Relaxed structures: In0.1875Al0.125Ga0.6875As0.875Sb0.125/GaAs on GaAs(001)

Each layer is strained to the substrate's lattice, and an alloy is one quasirandom cell.

Bulk In0.1875Al0.125Ga0.6875As0.875Sb0.125, strained in its (001) plane (2 Al, 14 As, 11 Ga, 3 In and 2 Sb atoms), relaxed in r2SCAN+rVV10:
32
Lattice="7.9917 0 0 0 7.9917 0 0 0 11.8437" pbc="T T T"
Ga 7.973 0.001 0.703
Ga 4.006 4.012 0.728
Ga 7.99 3.995 0.717
In 4.026 7.98 0.717
As 1.978 4.062 2.084
As 6.028 3.99 2.176
As 1.894 7.92 2.187
As 6.108 0.029 2.28
Ga 1.878 5.947 3.587
Ga 6.114 5.979 3.622
In 1.976 2.041 3.683
Ga 6.052 2.04 3.706
Sb 3.979 5.899 5.065
As 4.093 2.134 5.155
As 0.019 5.954 5.172
As 7.931 2.013 5.273
Ga 0.045 7.957 6.613
In 3.893 0.08 6.676
Ga 7.985 4.003 6.687
Al 4.015 3.938 6.772
As 1.972 3.974 8.147
As 6.028 3.989 8.172
As 1.865 0.008 8.257
Sb 6.069 7.983 8.269
Al 1.952 2.027 9.645
Ga 1.955 5.953 9.623
Ga 6.043 2.11 9.726
Ga 6.018 5.867 9.706
As 3.982 2.105 11.044
As 3.984 5.889 11.025
As 7.988 5.965 11.132
As 0.021 2.023 11.152

A superlattice of the two layers (2 Al, 45 As, 41 Ga, 5 In and 3 Sb atoms), relaxed in r2SCAN:
96
Lattice="7.9917 0 0 0 7.9917 0 0 0 34.7192" pbc="T T T"
Ga 7.973 0.011 0.738
Ga 4.04 4.018 0.744
Ga 7.964 3.993 0.677
In 4.028 7.976 0.788
As 1.969 4.065 2.049
As 6.046 3.988 2.198
As 1.885 7.924 2.223
As 6.119 0.032 2.323
Ga 1.874 5.932 3.588
Ga 6.127 5.974 3.645
Ga 6.058 2.043 3.732
In 1.972 2.064 3.685
Sb 3.978 5.893 5.067
As 4.088 2.141 5.163
As 0.028 5.948 5.189
As 7.939 2.017 5.29
Ga 0.05 7.956 6.622
In 3.888 0.08 6.675
Ga 7.985 4.002 6.704
Al 4.013 3.94 6.78
As 1.972 3.974 8.153
As 6.026 3.988 8.177
As 1.865 0.007 8.265
Sb 6.068 7.979 8.273
Al 1.951 2.029 9.647
Ga 1.952 5.949 9.626
Ga 6.045 2.111 9.727
Ga 6.02 5.861 9.714
As 3.978 2.106 11.037
As 3.979 5.881 11.021
As 7.989 5.951 11.143
As 0.023 2.035 11.157
Ga 7.969 0.002 12.529
In 4.021 7.978 12.538
Ga 0.005 3.991 12.599
Ga 3.989 4.008 12.568
As 5.998 3.981 14.02
As 1.995 4.059 13.979
As 1.892 7.921 14.002
As 6.099 0.024 14.092
Ga 1.892 5.985 15.445
Ga 6.093 5.981 15.438
In 1.994 2 15.544
Ga 6.016 2.02 15.529
Sb 3.995 6 16.942
As 4.099 1.995 17.048
As 7.985 5.973 16.971
As 7.902 2.012 17.064
Ga 7.975 4.01 18.448
Ga 7.972 7.973 18.417
Ga 4.021 0.064 18.505
Ga 4.017 3.937 18.498
As 1.98 0.016 19.854
As 1.988 3.983 19.864
As 6.008 4.002 19.903
As 6.017 7.986 19.898
Ga 1.978 1.997 21.292
Ga 6.015 1.997 21.302
Ga 2 5.997 21.266
Ga 5.995 5.995 21.308
As 0.003 1.999 22.726
As 3.994 1.997 22.688
As 0.011 5.994 22.702
As 3.988 5.995 22.698
Ga 3.994 0.002 24.107
Ga 0.004 4.002 24.124
Ga 3.994 3.994 24.109
Ga 0.004 7.987 24.122
As 2.004 0 25.525
As 2.003 3.998 25.53
As 5.991 4 25.526
As 5.989 7.99 25.522
Ga 2.002 1.997 26.933
Ga 5.992 1.997 26.935
Ga 2.003 5.997 26.938
Ga 5.991 5.998 26.94
As 0.005 1.992 28.338
As 0.003 6.003 28.344
As 3.994 1.999 28.35
As 3.995 5.996 28.355
Ga 0.005 3.994 29.735
Ga 0.006 0.005 29.768
Ga 3.992 0.003 29.764
Ga 3.994 3.997 29.765
As 6.012 3.991 31.147
As 2.004 0.002 31.194
As 5.991 0.009 31.169
As 1.982 4 31.166
Ga 1.995 2.014 32.594
Ga 5.999 2.009 32.578
Ga 1.985 5.984 32.601
Ga 6.011 5.987 32.551
As 4.025 5.917 33.948
As 7.984 1.988 34.008
As 4.006 2.081 33.985
As 7.965 6.011 34.014
